Relaxed point defects in CdGeLi2Se4 (I-42m)

Each is one defect in a periodic cell, named by the atoms that it adds and removes. Nearby atoms may have rearranged, and its site needn't be the most stable one. Unless it was free, the lattice is the bulk crystal's, which may come from another functional.

One Se vacancy (Cd6Ge6Li12Se23, charge +2), relaxed in r2SCAN+rVV10:
47
Lattice="2.8906 -8.6719 -5.7644 2.8906 8.6719 -5.7644 8.6719 -2.8906 5.7644" pbc="T T T"
Li 5.758 -2.886 -8.716
Li 8.715 -0.119 -8.394
Li 5.697 2.972 -8.422
Se 4.415 -4.46 -7.196
Se 7.038 -1.386 -7.176
Se 4.479 1.253 -7.237
Ge 6.185 -5.395 -6.127
Cd 8.809 -2.775 -5.76
Cd 2.88 -2.736 -5.688
Ge 5.791 0.008 -5.723
Cd 8.715 2.917 -5.652
Ge 5.761 5.777 -5.747
Se 12.765 -4.523 -4.268
Se 7.123 -4.448 -4.284
Se 7.129 1.3 -4.285
Se 4.436 4.453 -4.326
Se 4.47 -1.254 -4.227
Se 10.312 -1.261 -4.246
Li 5.807 2.89 -2.957
Li 8.698 -5.841 -2.88
Li 5.732 -2.871 -2.882
Li 11.531 -2.898 -2.851
Li 8.684 0.011 -2.852
Li 2.815 0.058 -2.944
Li 8.579 5.817 -2.931
Se 9.975 -9.97 -1.508
Se 9.959 -4.227 -1.477
Se 1.608 -1.583 -1.506
Se 7.366 -1.617 -1.513
Se 4.233 1.527 -1.457
Se 9.987 1.621 -1.488
Se 7.322 4.191 -1.453
Se 7.371 -7.322 -1.405
Se 4.261 -4.188 -1.393
Cd 11.139 5.343 -0.397
Cd 11.563 0.002 -0.081
Ge 8.712 -8.661 0.016
Ge 8.663 -2.9 -0.015
Cd 5.868 -0.118 0.033
Ge 8.603 2.82 -0.002
Se 10.123 -7.401 1.433
Se 9.999 -1.553 1.383
Se 7.387 -4.16 1.528
Se 4.11 -1.484 1.451
Se 7.333 1.507 1.477
Li 8.737 -5.832 2.806
Li 8.708 -0.066 2.818

One Se vacancy (Cd6Ge6Li12Se23), relaxed in r2SCAN+rVV10:
47
Lattice="2.8906 -8.6719 -5.7644 2.8906 8.6719 -5.7644 8.6719 -2.8906 5.7644" pbc="T T T"
Li 5.801 -2.928 -8.569
Se 4.532 -4.518 -7.181
Se 7.129 -1.26 -7.25
Se 4.504 1.336 -7.238
Cd 2.987 -2.915 -5.848
Ge 5.811 0.016 -5.757
Ge 11.568 -0.011 -5.756
Cd 2.896 2.883 -5.754
Ge 5.776 5.784 -5.753
Cd 8.584 -2.965 -5.734
Ge 5.528 -6.054 -5.5
Se 7.049 -4.507 -4.289
Se 4.496 -1.301 -4.316
Se 10.241 -1.332 -4.336
Se 7.117 1.347 -4.296
Se 4.472 4.473 -4.3
Se 12.83 -4.539 -4.242
Li 5.788 -8.586 -2.862
Li 8.692 -5.696 -2.907
Li 5.863 -2.864 -2.914
Li 11.555 -2.859 -2.866
Li 8.704 0.013 -2.888
Li 2.984 0.066 -2.884
Li 2.94 -5.755 -2.837
Li 5.771 2.889 -2.835
Se 10.01 -9.95 -1.5
Se 7.407 -7.305 -1.453
Se 4.262 -4.156 -1.454
Se 1.618 -1.562 -1.507
Se 7.395 -1.559 -1.45
Se 7.383 4.228 -1.453
Se 10.018 -4.186 -1.424
Se 4.166 1.646 -1.432
Se 10.011 1.597 -1.449
Cd 11.21 5.419 -0.321
Cd 5.73 0.039 -0.13
Cd 5.819 -5.749 0.04
Ge 8.701 -2.865 0.02
Ge 8.613 2.839 0.013
Se 10.07 -7.397 1.431
Se 4.148 -1.485 1.435
Se 7.377 -4.168 1.503
Se 10.009 -1.556 1.493
Se 7.3 1.535 1.451
Li 8.725 -5.818 2.828
Li 5.73 -2.824 2.838
Li 8.735 0.084 2.888

One Se vacancy (Cd6Ge6Li12Se23, charge -2), relaxed in r2SCAN+rVV10:
47
Lattice="2.8906 -8.6719 -5.7644 2.8906 8.6719 -5.7644 8.6719 -2.8906 5.7644" pbc="T T T"
Li 5.727 -2.82 -8.706
Se 4.537 -4.473 -7.277
Se 7.122 -1.285 -7.238
Se 4.445 1.318 -7.22
Cd 2.972 -2.947 -5.871
Cd 8.7 -2.894 -5.772
Ge 5.779 -0.009 -5.777
Ge 5.726 5.752 -5.823
Ge 5.623 -5.926 -5.542
Cd 3.331 -8.257 -5.047
Se 12.877 -4.432 -4.435
Se 7.181 -4.384 -4.302
Se 4.465 -1.334 -4.32
Se 10.268 -1.276 -4.331
Se 7.1 1.33 -4.325
Se 4.443 4.439 -4.316
Li 5.558 -8.566 -3.12
Li 2.973 -6.037 -3.103
Li 11.595 -2.92 -2.958
Li 8.686 -5.737 -2.914
Li 5.817 -2.914 -2.9
Li 8.649 -0.027 -2.901
Li 5.742 2.863 -2.863
Li 2.897 -0.054 -2.837
Li 11.6 2.897 -2.835
Se 7.338 -7.38 -1.551
Se 4.161 -4.268 -1.549
Se 10.016 -4.195 -1.454
Se 9.957 1.54 -1.481
Se 4.162 1.583 -1.478
Se 7.351 4.199 -1.519
Se 10.107 -10.025 -1.35
Se 7.339 -1.59 -1.435
Se 1.51 -1.515 -1.354
Ge 8.714 -8.679 -0.064
Cd 5.784 -5.795 -0.076
Cd 5.673 0.001 -0.056
Ge 8.676 -2.905 0.007
Cd 11.515 -0.012 0.003
Ge 8.633 2.879 0.01
Se 10.038 -7.36 1.427
Se 7.338 -4.238 1.438
Se 7.281 1.509 1.429
Se 4.148 -1.606 1.452
Se 9.97 -1.597 1.494
Li 5.839 -2.832 2.932
Li 8.644 0.045 2.918

One Se vacancy (Cd6Ge6Li12Se23, charge -4), relaxed in r2SCAN+rVV10:
47
Lattice="2.8906 -8.6719 -5.7644 2.8906 8.6719 -5.7644 8.6719 -2.8906 5.7644" pbc="T T T"
Li 5.74 -2.819 -8.689
Li 5.884 2.623 -8.746
Se 4.485 -4.441 -7.334
Se 7.103 -1.308 -7.161
Se 4.417 1.289 -7.149
Cd 2.954 -3.014 -5.772
Ge 5.616 -5.988 -5.698
Cd 8.768 -2.863 -5.723
Ge 5.765 -0.023 -5.706
Cd 2.888 2.952 -5.728
Cd 3.385 -8.146 -4.839
Se 7.165 -4.445 -4.441
Se 12.858 -4.422 -4.358
Se 4.443 -1.369 -4.253
Se 10.328 -1.293 -4.304
Se 7.109 1.317 -4.273
Se 4.432 4.523 -4.319
Li 5.522 -8.517 -3.009
Li 8.593 -5.769 -2.947
Li 5.836 -3.05 -2.928
Li 11.549 -2.934 -2.897
Li 8.702 -0.056 -2.898
Li 5.762 2.954 -2.919
Li 2.796 -0.029 -2.834
Se 7.23 -7.341 -1.601
Se 4.217 -4.37 -1.595
Se 4.243 1.56 -1.597
Se 7.31 -1.608 -1.471
Se 9.983 1.576 -1.482
Se 7.397 4.229 -1.51
Se 9.995 -4.277 -1.446
Se 10.434 -10.311 -1.285
Se 1.2 -1.125 -1.277
Ge 8.85 -8.749 -0.194
Ge 2.759 -2.752 -0.217
Cd 5.746 -5.838 -0.143
Ge 8.648 -2.934 -0.038
Cd 5.63 -0.018 -0.022
Ge 8.659 2.896 0.035
Se 7.299 -4.253 1.385
Se 9.971 -1.585 1.388
Se 7.283 1.487 1.429
Se 10.076 -7.383 1.529
Se 4.119 -1.526 1.512
Li 8.74 -5.657 2.939
Li 5.916 -2.781 2.923
Li 8.646 -0.051 2.916

One Se vacancy (Cd6Ge6Li12Se23, charge -3, atomic moments summing to 0.6 μB), relaxed in r2SCAN+rVV10:
47
Lattice="2.8906 -8.6719 -5.7644 2.8906 8.6719 -5.7644 8.6719 -2.8906 5.7644" pbc="T T T"
Li 5.876 2.616 -8.792
Li 5.728 -2.806 -8.686
Se 4.504 -4.457 -7.322
Se 7.116 -1.297 -7.194
Se 4.43 1.305 -7.173
Cd 2.962 -2.988 -5.823
Ge 5.618 -5.983 -5.66
Cd 8.72 -2.892 -5.732
Ge 5.776 -0.015 -5.736
Cd 3.352 -8.194 -4.98
Se 7.152 -4.444 -4.374
Se 12.889 -4.403 -4.404
Se 4.457 -1.358 -4.292
Se 10.28 -1.306 -4.284
Se 7.116 1.332 -4.306
Se 4.428 4.479 -4.286
Li 5.528 -8.533 -3.055
Li 8.636 -5.77 -2.937
Li 5.818 -2.991 -2.925
Li 11.582 -2.938 -2.91
Li 2.854 -0.052 -2.852
Li 8.674 -0.026 -2.886
Li 5.777 2.918 -2.893
Se 7.287 -7.377 -1.576
Se 4.166 -4.304 -1.576
Se 4.22 1.567 -1.576
Se 10 -4.249 -1.451
Se 7.323 -1.608 -1.467
Se 9.981 1.567 -1.476
Se 7.381 4.23 -1.508
Se 10.227 -10.109 -1.297
Se 1.411 -1.357 -1.298
Ge 8.753 -8.702 -0.07
Cd 5.762 -5.811 -0.135
Ge 2.816 -2.842 -0.078
Cd 5.661 -0.003 -0.062
Ge 8.658 -2.924 -0.021
Cd 11.535 0.028 0.034
Ge 8.656 2.901 0.027
Se 7.31 -4.245 1.407
Se 9.959 -1.598 1.447
Se 7.283 1.502 1.418
Se 10.072 -7.366 1.501
Se 4.151 -1.53 1.499
Li 8.731 -5.707 2.936
Li 5.879 -2.79 2.931
Li 8.63 0.006 2.907

One Se vacancy (Cd6Ge6Li12Se23, charge -1, atomic moments summing to 0.5 μB), relaxed in r2SCAN+rVV10:
47
Lattice="2.8906 -8.6719 -5.7644 2.8906 8.6719 -5.7644 8.6719 -2.8906 5.7644" pbc="T T T"
Li 5.757 -2.899 -8.643
Se 7.119 -1.289 -7.257
Se 4.5 -4.528 -7.244
Se 4.466 1.33 -7.247
Cd 2.941 -2.954 -5.863
Ge 5.783 -0.002 -5.792
Cd 8.601 -2.962 -5.742
Ge 5.538 -6.039 -5.581
Cd 3.178 -8.402 -5.379
Se 7.047 -4.505 -4.307
Se 12.906 -4.445 -4.333
Se 4.474 -1.334 -4.348
Se 10.219 -1.315 -4.339
Se 7.094 1.331 -4.329
Se 4.479 4.451 -4.302
Li 5.659 -8.589 -3.037
Li 2.952 -5.915 -3.022
Li 8.673 -5.731 -2.921
Li 5.821 -2.897 -2.91
Li 11.565 -2.894 -2.928
Li 2.925 -0.036 -2.878
Li 8.667 0.01 -2.892
Li 5.765 2.865 -2.836
Se 7.359 -7.368 -1.525
Se 4.189 -4.218 -1.52
Se 10.005 -4.197 -1.462
Se 7.36 -1.573 -1.457
Se 4.156 1.577 -1.467
Se 9.995 1.583 -1.468
Se 7.367 4.222 -1.474
Se 10.082 -10.018 -1.375
Se 1.544 -1.506 -1.376
Cd 5.737 0.037 -0.064
Ge 8.675 -8.699 -0.035
Cd 5.791 -5.78 -0.047
Ge 2.872 -2.895 -0.023
Ge 8.682 -2.89 -0.003
Cd 11.553 0.004 0.004
Ge 8.682 2.914 0.008
Se 10.009 -7.378 1.44
Se 7.35 -4.214 1.444
Se 7.332 1.575 1.431
Se 4.185 -1.56 1.452
Se 9.989 -1.582 1.475
Li 8.713 -5.754 2.908
Li 5.822 -2.847 2.917
Li 8.648 0.04 2.881

One Se vacancy (Cd6Ge6Li12Se23, charge +1, atomic moments summing to 0.6 μB), relaxed in r2SCAN+rVV10:
47
Lattice="2.8906 -8.6719 -5.7644 2.8906 8.6719 -5.7644 8.6719 -2.8906 5.7644" pbc="T T T"
Li 5.823 -2.863 -8.676
Li 8.752 -0.065 -8.424
Li 5.728 2.962 -8.444
Se 4.489 -4.427 -7.271
Se 7.089 -1.326 -7.184
Se 4.48 1.272 -7.224
Ge 5.803 -5.765 -5.813
Cd 2.955 -2.842 -5.798
Ge 5.764 5.787 -5.766
Cd 8.7 -2.884 -5.721
Ge 5.794 0.004 -5.717
Cd 8.712 2.918 -5.661
Se 7.097 -4.475 -4.29
Se 12.795 -4.538 -4.271
Se 4.474 -1.298 -4.265
Se 10.288 -1.298 -4.281
Se 7.114 1.324 -4.272
Se 4.45 4.468 -4.336
Li 8.695 -5.764 -2.897
Li 5.805 -2.885 -2.903
Li 11.543 -2.898 -2.857
Li 8.683 -0.007 -2.869
Li 2.896 0.055 -2.915
Li 5.806 2.94 -2.915
Se 9.989 -9.956 -1.514
Se 1.604 -1.584 -1.531
Se 7.375 -1.598 -1.477
Se 4.233 1.598 -1.521
Se 9.986 1.599 -1.481
Se 7.363 4.223 -1.454
Se 7.405 -7.296 -1.4
Se 4.278 -4.175 -1.41
Se 9.984 -4.207 -1.442
Cd 11.139 5.348 -0.413
Cd 5.77 -0.022 -0.092
Ge 8.71 -8.675 0.022
Ge 8.681 -2.881 0.013
Cd 11.55 -0.011 -0.04
Ge 8.6 2.819 -0.002
Se 10.126 -7.408 1.429
Se 4.117 -1.47 1.425
Se 9.996 -1.549 1.449
Se 7.294 1.513 1.444
Se 7.384 -4.161 1.534
Li 8.732 -5.849 2.8
Li 5.698 -2.821 2.82
Li 8.712 0.032 2.855

One Se vacancy (Cd6Ge6Li12Se23, charge +2), loosely relaxed in HSE06:
47
Lattice="2.8906 -8.6719 -5.7644 2.8906 8.6719 -5.7644 8.6719 -2.8906 5.7644" pbc="T T T"
Li 5.761 -2.886 -8.713
Li 8.723 -0.135 -8.38
Li 5.682 2.98 -8.412
Se 4.417 -4.466 -7.203
Se 7.037 -1.388 -7.171
Se 4.482 1.251 -7.235
Ge 6.214 -5.365 -6.158
Cd 8.801 -2.784 -5.759
Cd 2.875 -2.738 -5.687
Ge 5.801 0.014 -5.729
Cd 8.712 2.915 -5.657
Ge 5.755 5.776 -5.742
Se 7.115 -4.455 -4.275
Se 12.761 -4.533 -4.262
Se 7.123 1.301 -4.276
Se 4.44 4.455 -4.32
Se 10.308 -1.263 -4.249
Se 4.481 -1.25 -4.24
Li 2.818 0.052 -2.954
Li 5.803 2.891 -2.952
Li 8.703 -5.845 -2.876
Li 5.729 -2.865 -2.879
Li 11.533 -2.897 -2.853
Li 8.681 0.006 -2.854
Li 8.577 5.812 -2.927
Se 9.971 -9.962 -1.514
Se 9.956 -4.219 -1.48
Se 1.614 -1.585 -1.511
Se 7.37 -1.623 -1.508
Se 4.22 1.528 -1.463
Se 9.979 1.62 -1.493
Se 7.384 -7.339 -1.404
Se 4.246 -4.176 -1.396
Se 7.32 4.183 -1.447
Cd 11.137 5.346 -0.389
Cd 11.564 0.006 -0.079
Ge 8.715 -8.669 0.023
Ge 8.667 -2.902 -0.014
Cd 5.87 -0.109 0.037
Ge 8.614 2.826 -0.01
Se 10.115 -7.402 1.44
Se 9.996 -1.556 1.383
Se 7.39 -4.155 1.528
Se 4.109 -1.49 1.456
Se 7.343 1.524 1.471
Li 8.732 -5.831 2.807
Li 8.703 -0.063 2.81

One Se vacancy (Cd6Ge6Li12Se23, charge +1, atomic moments summing to 0.6 μB), loosely relaxed in HSE06:
47
Lattice="2.8906 -8.6719 -5.7644 2.8906 8.6719 -5.7644 8.6719 -2.8906 5.7644" pbc="T T T"
Li 5.822 -2.868 -8.674
Li 8.761 -0.085 -8.418
Li 5.709 2.971 -8.437
Se 4.489 -4.432 -7.272
Se 7.082 -1.322 -7.184
Se 4.482 1.27 -7.223
Ge 5.818 -5.748 -5.826
Cd 2.95 -2.845 -5.793
Ge 5.755 5.785 -5.756
Cd 8.694 -2.889 -5.729
Ge 5.799 0.011 -5.725
Ge 11.598 -0.016 -5.733
Cd 8.707 2.916 -5.666
Se 7.097 -4.475 -4.29
Se 12.789 -4.547 -4.265
Se 4.487 -1.294 -4.278
Se 10.28 -1.303 -4.282
Se 7.109 1.318 -4.266
Se 4.451 4.466 -4.331
Li 8.693 -5.767 -2.895
Li 5.803 -2.884 -2.904
Li 11.543 -2.896 -2.859
Li 8.683 -0.007 -2.868
Li 2.903 0.053 -2.924
Li 5.804 2.939 -2.91
Se 9.987 -9.946 -1.519
Se 1.615 -1.586 -1.536
Se 7.38 -1.606 -1.476
Se 4.226 1.601 -1.523
Se 9.983 1.603 -1.481
Se 7.418 -7.319 -1.402
Se 4.256 -4.158 -1.416
Se 9.979 -4.201 -1.445
Se 7.367 4.214 -1.449
Cd 11.141 5.353 -0.398
Cd 5.777 -0.012 -0.085
Ge 8.684 -2.882 0.014
Cd 11.552 -0.006 -0.037
Ge 8.611 2.824 -0.008
Se 10.113 -7.41 1.433
Se 4.124 -1.476 1.424
Se 7.306 1.533 1.442
Se 7.388 -4.156 1.533
Se 9.994 -1.553 1.452
Li 8.728 -5.847 2.802
Li 5.701 -2.826 2.823
Li 8.711 0.036 2.848

One Se vacancy (Cd6Ge6Li12Se23), loosely relaxed in HSE06:
47
Lattice="2.8906 -8.6719 -5.7644 2.8906 8.6719 -5.7644 8.6719 -2.8906 5.7644" pbc="T T T"
Li 5.801 -2.93 -8.568
Se 4.537 -4.522 -7.183
Se 7.121 -1.258 -7.246
Se 4.51 1.328 -7.24
Cd 2.984 -2.914 -5.842
Ge 5.814 0.022 -5.758
Ge 11.564 -0.016 -5.751
Cd 2.896 2.885 -5.76
Ge 5.772 5.781 -5.751
Cd 8.58 -2.97 -5.733
Ge 5.548 -6.031 -5.513
Se 7.048 -4.508 -4.284
Se 4.504 -1.295 -4.323
Se 10.239 -1.333 -4.337
Se 7.113 1.345 -4.292
Se 4.474 4.473 -4.3
Se 12.828 -4.54 -4.24
Li 5.798 -8.604 -2.853
Li 8.691 -5.697 -2.91
Li 5.859 -2.867 -2.917
Li 11.554 -2.858 -2.867
Li 8.7 0.009 -2.889
Li 2.986 0.064 -2.886
Li 2.924 -5.748 -2.832
Li 5.765 2.887 -2.831
Se 10.006 -9.941 -1.501
Se 7.416 -7.317 -1.454
Se 4.249 -4.148 -1.455
Se 1.623 -1.567 -1.509
Se 7.397 -1.569 -1.451
Se 9.999 1.605 -1.454
Se 7.388 4.216 -1.45
Se 10.012 -4.182 -1.428
Se 4.155 1.649 -1.435
Cd 11.211 5.423 -0.316
Cd 5.734 0.044 -0.12
Cd 5.817 -5.75 0.039
Ge 8.706 -2.862 0.019
Ge 8.625 2.844 0.013
Se 10.059 -7.399 1.433
Se 4.149 -1.497 1.436
Se 7.385 -4.16 1.502
Se 10.006 -1.559 1.495
Se 7.314 1.549 1.45
Li 8.72 -5.817 2.829
Li 5.733 -2.83 2.842
Li 8.738 0.088 2.888

One Se vacancy (Cd6Ge6Li12Se23, charge -1, atomic moments summing to 0.5 μB), relaxed in HSE06:
47
Lattice="2.8906 -8.6719 -5.7644 2.8906 8.6719 -5.7644 8.6719 -2.8906 5.7644" pbc="T T T"
Li 5.756 -2.902 -8.645
Se 7.101 -1.278 -7.258
Se 4.512 -4.53 -7.242
Se 4.481 1.312 -7.249
Cd 2.945 -2.952 -5.865
Ge 5.782 -0.005 -5.777
Cd 8.606 -2.957 -5.74
Ge 5.548 -6.025 -5.586
Cd 3.174 -8.404 -5.38
Se 7.047 -4.508 -4.309
Se 12.898 -4.45 -4.322
Se 4.468 -1.334 -4.346
Se 10.23 -1.309 -4.342
Se 7.096 1.33 -4.331
Se 4.483 4.459 -4.307
Li 5.664 -8.606 -3.028
Li 2.938 -5.907 -3.016
Li 8.67 -5.734 -2.925
Li 5.82 -2.9 -2.916
Li 11.562 -2.894 -2.927
Li 2.925 -0.032 -2.87
Li 8.668 0.004 -2.897
Li 5.762 2.865 -2.843
Se 7.362 -7.376 -1.526
Se 4.183 -4.214 -1.523
Se 9.997 -4.195 -1.462
Se 7.364 -1.583 -1.459
Se 4.151 1.594 -1.471
Se 9.982 1.59 -1.474
Se 7.372 4.207 -1.478
Se 10.069 -10.007 -1.369
Se 1.555 -1.516 -1.37
Cd 5.735 0.041 -0.069
Ge 8.675 -8.69 -0.032
Cd 5.792 -5.779 -0.045
Ge 2.878 -2.898 -0.026
Ge 8.687 -2.887 -0.005
Cd 11.552 0.003 0.004
Ge 8.68 2.909 0.013
Se 10.011 -7.376 1.433
Se 7.359 -4.206 1.445
Se 4.18 -1.565 1.446
Se 7.335 1.571 1.431
Se 9.983 -1.585 1.482
Li 8.714 -5.755 2.909
Li 5.819 -2.847 2.918
Li 8.651 0.04 2.892

One Se vacancy (Cd6Ge6Li12Se23, charge -2), relaxed in HSE06:
47
Lattice="2.8906 -8.6719 -5.7644 2.8906 8.6719 -5.7644 8.6719 -2.8906 5.7644" pbc="T T T"
Li 5.725 -2.823 -8.712
Se 4.546 -4.473 -7.282
Se 7.108 -1.28 -7.242
Se 4.455 1.301 -7.219
Cd 2.97 -2.947 -5.872
Cd 8.705 -2.891 -5.765
Ge 5.781 -0.014 -5.768
Ge 5.741 5.747 -5.83
Ge 5.632 -5.911 -5.551
Cd 3.33 -8.255 -5.023
Se 12.855 -4.45 -4.429
Se 7.181 -4.39 -4.3
Se 4.464 -1.33 -4.318
Se 10.281 -1.264 -4.336
Se 7.097 1.328 -4.326
Se 4.456 4.452 -4.318
Li 5.556 -8.574 -3.115
Li 2.962 -6.037 -3.097
Li 11.591 -2.919 -2.962
Li 8.686 -5.738 -2.918
Li 5.819 -2.917 -2.906
Li 8.65 -0.029 -2.905
Li 5.741 2.863 -2.866
Li 2.898 -0.05 -2.829
Li 11.603 2.893 -2.835
Se 7.341 -7.383 -1.553
Se 4.161 -4.265 -1.552
Se 10.007 -4.186 -1.456
Se 4.16 1.596 -1.482
Se 9.944 1.552 -1.484
Se 7.362 4.184 -1.518
Se 10.086 -10.012 -1.355
Se 7.347 -1.597 -1.439
Se 1.524 -1.533 -1.354
Ge 8.71 -8.667 -0.069
Cd 5.785 -5.793 -0.076
Cd 5.674 0.006 -0.057
Ge 8.676 -2.905 0.007
Cd 11.518 -0.007 0.009
Ge 8.626 2.868 0.011
Se 10.033 -7.367 1.425
Se 7.345 -4.232 1.445
Se 4.139 -1.611 1.449
Se 7.289 1.513 1.427
Se 9.963 -1.601 1.5
Li 5.833 -2.834 2.931
Li 8.646 0.048 2.925

One Se vacancy (Cd6Ge6Li12Se23, charge -4), relaxed in HSE06:
47
Lattice="2.8906 -8.6719 -5.7644 2.8906 8.6719 -5.7644 8.6719 -2.8906 5.7644" pbc="T T T"
Li 5.74 -2.824 -8.697
Li 5.883 2.624 -8.746
Se 4.491 -4.441 -7.334
Se 7.09 -1.301 -7.166
Se 4.429 1.274 -7.15
Cd 2.947 -3.016 -5.77
Ge 5.623 -5.979 -5.704
Cd 8.767 -2.861 -5.712
Ge 5.766 -0.028 -5.699
Cd 2.892 2.957 -5.721
Cd 3.386 -8.146 -4.834
Se 7.163 -4.451 -4.439
Se 12.839 -4.442 -4.359
Se 4.444 -1.362 -4.251
Se 10.343 -1.277 -4.308
Se 7.108 1.313 -4.277
Se 4.455 4.541 -4.324
Li 5.525 -8.521 -3.006
Li 8.588 -5.777 -2.95
Li 5.831 -3.055 -2.932
Li 11.547 -2.932 -2.904
Li 8.705 -0.054 -2.902
Li 5.764 2.954 -2.923
Li 2.792 -0.027 -2.824
Se 7.243 -7.361 -1.599
Se 4.206 -4.363 -1.598
Se 4.242 1.571 -1.6
Se 9.985 -4.268 -1.453
Se 7.317 -1.615 -1.478
Se 9.97 1.59 -1.48
Se 7.404 4.216 -1.505
Se 10.43 -10.31 -1.276
Se 1.2 -1.127 -1.271
Ge 8.859 -8.75 -0.198
Cd 5.753 -5.835 -0.151
Ge 2.767 -2.737 -0.23
Ge 8.647 -2.934 -0.04
Cd 5.629 -0.016 -0.027
Ge 8.648 2.888 0.036
Se 7.309 -4.241 1.393
Se 9.957 -1.594 1.398
Se 7.292 1.492 1.422
Se 10.059 -7.393 1.53
Se 4.114 -1.537 1.514
Li 8.742 -5.653 2.945
Li 5.916 -2.781 2.932
Li 8.642 -0.051 2.927

One Se vacancy (Cd6Ge6Li12Se23, charge -3, atomic moments summing to 0.6 μB), relaxed in HSE06:
47
Lattice="2.8906 -8.6719 -5.7644 2.8906 8.6719 -5.7644 8.6719 -2.8906 5.7644" pbc="T T T"
Li 5.874 2.615 -8.787
Li 5.728 -2.807 -8.695
Se 4.51 -4.453 -7.328
Se 7.106 -1.292 -7.194
Se 4.436 1.293 -7.171
Cd 2.96 -2.989 -5.82
Ge 5.624 -5.967 -5.666
Cd 8.723 -2.891 -5.726
Ge 5.779 -0.017 -5.73
Cd 3.354 -8.192 -4.965
Se 7.152 -4.447 -4.374
Se 12.867 -4.423 -4.403
Se 4.462 -1.352 -4.289
Se 10.296 -1.29 -4.295
Se 7.116 1.327 -4.307
Se 4.445 4.495 -4.295
Li 5.526 -8.535 -3.05
Li 8.631 -5.773 -2.936
Li 5.818 -2.997 -2.925
Li 11.578 -2.936 -2.916
Li 8.677 -0.03 -2.89
Li 5.777 2.917 -2.899
Li 2.855 -0.05 -2.842
Se 7.292 -7.388 -1.57
Se 4.16 -4.301 -1.574
Se 4.219 1.579 -1.577
Se 9.991 -4.24 -1.452
Se 7.331 -1.615 -1.465
Se 9.967 1.577 -1.475
Se 7.391 4.216 -1.507
Se 10.214 -10.104 -1.296
Se 1.419 -1.369 -1.293
Ge 8.758 -8.693 -0.08
Cd 5.763 -5.81 -0.144
Ge 2.83 -2.843 -0.093
Cd 5.66 0.001 -0.06
Ge 8.658 -2.925 -0.017
Cd 11.537 0.031 0.041
Ge 8.647 2.893 0.026
Se 7.315 -4.242 1.412
Se 7.291 1.51 1.413
Se 10.061 -7.379 1.5
Se 9.951 -1.604 1.454
Se 4.138 -1.539 1.496
Li 8.734 -5.71 2.939
Li 5.875 -2.792 2.932
Li 8.628 0.009 2.915
